Relaxed structures: Fm-3m Pt(111) on C2/m TaSb2(10-1)

16 cells of Pt(111) on 3 of TaSb2(10-1), with [1-21] along [101]; the film is strained by −1.0% and −2.8% in the plane and +2.8% along its normal. The learned potential PET-MAD placed the film on the substrate, for up to three pairs of terminations. DFT then relaxed up to 6 Å on each side of the interface, with the rest of the substrate held and the rest of the film rigid, and the same atoms of each slab alone.

The interface (Pt96Sb36Ta18), relaxed in r2SCAN+rVV10:
150
Lattice="0 9.3698 0 -11.0156 0 0 0 0 38.4" pbc="T T F"
Sb -9.179 2.496 6.938
Sb -5.508 2.496 6.938
Sb -1.836 2.496 6.938
Sb -9.177 6.29 7.435
Sb -5.505 6.29 7.435
Sb -1.834 6.29 7.435
Ta -7.346 4.343 8.365
Ta -3.674 4.343 8.365
Ta -0.002 4.343 8.365
Ta -7.343 1.392 8.917
Ta -3.672 1.392 8.917
Ta 0 1.392 8.917
Sb -9.175 8.525 9.215
Sb -5.503 8.525 9.215
Sb -1.832 8.525 9.215
Sb -9.18 3.136 10.236
Sb -5.509 3.136 10.236
Sb -1.837 3.136 10.236
Sb -7.345 5.812 10.804
Sb -3.673 5.812 10.804
Sb -0.001 5.812 10.804
Sb -11.014 0.313 11.535
Sb -7.343 0.313 11.535
Sb -3.671 0.313 11.535
Ta -9.18 7.598 12.124
Ta -5.508 7.598 12.124
Ta -1.836 7.598 12.124
Ta -9.185 4.614 12.74
Ta -5.504 4.614 12.74
Ta -1.836 4.598 12.77
Sb -7.345 2.504 13.229
Sb -3.644 2.507 13.277
Sb -0.029 2.507 13.277
Sb -11.013 6.405 14.092
Sb -7.344 6.43 14.084
Sb -3.675 6.406 14.092
Sb -1.836 9.218 14.447
Sb -9.226 8.948 14.84
Sb -5.463 8.948 14.84
Sb -9.205 3.58 15.436
Sb -5.484 3.58 15.436
Sb -1.836 3.718 15.652
Ta -7.344 1.446 15.79
Ta -3.587 1.441 15.889
Ta -0.087 1.44 15.889
Ta -7.344 8.017 17.062
Sb -1.836 6.34 17.265
Ta -10.434 7.92 17.37
Ta -4.255 7.92 17.371
Sb -8.96 5.528 17.514
Sb -5.728 5.528 17.514
Sb -1.836 0.23 17.711
Sb -9.091 1.251 17.831
Sb -5.598 1.251 17.831
Pt -8.73 8.635 19.498
Pt -5.958 8.635 19.499
Pt -7.344 6.336 19.582
Pt -8.753 4.043 19.731
Pt -5.935 4.043 19.731
Pt -10.189 6.369 19.713
Pt -4.499 6.369 19.713
Pt -1.836 6.335 19.834
Pt -3.231 8.721 19.825
Pt -0.442 8.721 19.825
Pt -7.344 1.733 19.928
Pt -1.836 1.742 19.891
Pt -3.182 4.046 19.895
Pt -0.49 4.046 19.895
Pt -10.163 1.768 20.054
Pt -4.525 1.768 20.054
Pt -8.699 7.215 21.978
Pt -5.988 7.215 21.978
Pt -7.344 0.159 22.124
Pt -7.344 4.888 22.09
Pt -10.078 0.138 22.214
Pt -4.609 0.138 22.214
Pt -1.836 0.134 22.208
Pt -8.703 2.539 22.244
Pt -5.984 2.539 22.244
Pt -10.073 4.869 22.179
Pt -4.614 4.869 22.179
Pt -3.233 7.173 22.16
Pt -0.438 7.173 22.16
Pt -3.206 2.509 22.295
Pt -0.466 2.509 22.295
Pt -1.836 4.851 22.257
Pt -7.343 7.983 24.414
Pt -3.218 0.946 24.54
Pt -0.453 0.946 24.54
Pt -8.711 0.955 24.524
Pt -5.976 0.955 24.524
Pt -10.086 3.316 24.542
Pt -7.343 3.334 24.521
Pt -4.6 3.316 24.542
Pt -8.71 5.667 24.455
Pt -5.977 5.667 24.455
Pt -3.224 5.651 24.519
Pt -0.447 5.651 24.519
Pt -10.078 7.975 24.481
Pt -4.609 7.975 24.481
Pt -1.836 7.976 24.493
Pt -1.836 3.307 24.566
Pt -10.098 1.763 26.82
Pt -7.344 1.763 26.82
Pt -4.59 1.763 26.82
Pt -1.836 1.763 26.82
Pt -8.721 4.106 26.82
Pt -5.967 4.106 26.82
Pt -3.213 4.106 26.82
Pt -0.459 4.106 26.82
Pt -10.098 6.448 26.82
Pt -7.344 6.448 26.82
Pt -4.59 6.448 26.82
Pt -1.836 6.448 26.82
Pt -8.721 8.791 26.82
Pt -5.967 8.791 26.82
Pt -3.213 8.791 26.82
Pt -0.459 8.791 26.82
Pt -10.098 0.204 29.136
Pt -7.344 0.204 29.136
Pt -4.59 0.204 29.136
Pt -1.836 0.204 29.136
Pt -8.721 2.547 29.136
Pt -5.967 2.547 29.136
Pt -3.213 2.547 29.136
Pt -0.459 2.547 29.136
Pt -10.098 4.889 29.136
Pt -7.344 4.889 29.136
Pt -4.59 4.889 29.136
Pt -1.836 4.889 29.136
Pt -8.721 7.231 29.136
Pt -5.967 7.231 29.136
Pt -3.213 7.231 29.136
Pt -0.459 7.231 29.136
Pt -8.722 0.984 31.493
Pt -5.968 0.984 31.493
Pt -3.214 0.984 31.493
Pt -0.46 0.984 31.493
Pt -10.099 3.326 31.493
Pt -7.345 3.326 31.493
Pt -4.591 3.326 31.493
Pt -1.837 3.326 31.493
Pt -8.722 5.668 31.493
Pt -5.968 5.668 31.493
Pt -3.214 5.668 31.493
Pt -0.46 5.668 31.493
Pt -10.099 8.011 31.493
Pt -7.345 8.011 31.493
Pt -4.591 8.011 31.493
Pt -1.837 8.011 31.493

The strained slab of Fm-3m Pt(111) alone (Pt96), relaxed in r2SCAN+rVV10:
96
Lattice="0 9.3698 0 -11.0156 0 0 0 0 25.6" pbc="T T F"
Pt -10.167 1.647 7.018
Pt -7.413 1.647 7.018
Pt -4.659 1.647 7.018
Pt -1.905 1.647 7.018
Pt -8.79 3.989 7.018
Pt -6.036 3.989 7.018
Pt -3.282 3.989 7.018
Pt -0.528 3.989 7.018
Pt -10.167 6.331 7.018
Pt -7.413 6.331 7.018
Pt -4.659 6.331 7.018
Pt -1.905 6.331 7.018
Pt -8.79 8.674 7.018
Pt -6.036 8.674 7.018
Pt -3.282 8.674 7.018
Pt -0.528 8.674 7.018
Pt -10.132 0.107 9.346
Pt -7.378 0.107 9.346
Pt -4.624 0.107 9.346
Pt -1.87 0.107 9.346
Pt -8.755 2.449 9.346
Pt -6.001 2.449 9.346
Pt -3.247 2.449 9.346
Pt -0.494 2.449 9.346
Pt -10.132 4.792 9.346
Pt -7.378 4.792 9.346
Pt -4.624 4.792 9.346
Pt -1.87 4.792 9.346
Pt -8.755 7.134 9.346
Pt -6.001 7.134 9.346
Pt -3.248 7.134 9.346
Pt -0.493 7.134 9.346
Pt -8.722 0.906 11.651
Pt -5.968 0.906 11.651
Pt -3.214 0.906 11.651
Pt -0.46 0.906 11.651
Pt -10.098 3.248 11.651
Pt -7.345 3.248 11.651
Pt -4.591 3.248 11.651
Pt -1.837 3.248 11.651
Pt -8.722 5.591 11.651
Pt -5.968 5.591 11.651
Pt -3.214 5.591 11.651
Pt -0.46 5.591 11.651
Pt -10.098 7.933 11.651
Pt -7.345 7.933 11.651
Pt -4.591 7.933 11.651
Pt -1.837 7.933 11.651
Pt -10.081 1.698 13.956
Pt -7.327 1.698 13.956
Pt -4.573 1.698 13.956
Pt -1.819 1.698 13.956
Pt -8.704 4.04 13.956
Pt -5.95 4.04 13.956
Pt -3.196 4.04 13.956
Pt -0.443 4.04 13.956
Pt -10.081 6.383 13.956
Pt -7.327 6.383 13.956
Pt -4.573 6.383 13.956
Pt -1.819 6.383 13.956
Pt -8.704 8.725 13.956
Pt -5.95 8.725 13.956
Pt -3.196 8.725 13.956
Pt -0.443 8.725 13.956
Pt -10.081 0.139 16.272
Pt -7.327 0.139 16.272
Pt -4.574 0.139 16.272
Pt -1.82 0.139 16.272
Pt -8.704 2.481 16.272
Pt -5.95 2.481 16.272
Pt -3.196 2.481 16.272
Pt -0.443 2.481 16.272
Pt -10.081 4.824 16.272
Pt -7.327 4.824 16.272
Pt -4.574 4.824 16.272
Pt -1.82 4.824 16.272
Pt -8.704 7.166 16.272
Pt -5.95 7.166 16.272
Pt -3.196 7.166 16.272
Pt -0.443 7.166 16.272
Pt -8.706 0.918 18.629
Pt -5.952 0.918 18.629
Pt -3.198 0.918 18.629
Pt -0.444 0.918 18.629
Pt -10.083 3.26 18.629
Pt -7.329 3.26 18.629
Pt -4.575 3.26 18.629
Pt -1.821 3.26 18.629
Pt -8.706 5.603 18.629
Pt -5.952 5.603 18.629
Pt -3.198 5.603 18.629
Pt -0.444 5.603 18.629
Pt -10.083 7.945 18.629
Pt -7.329 7.945 18.629
Pt -4.575 7.945 18.629
Pt -1.821 7.945 18.629
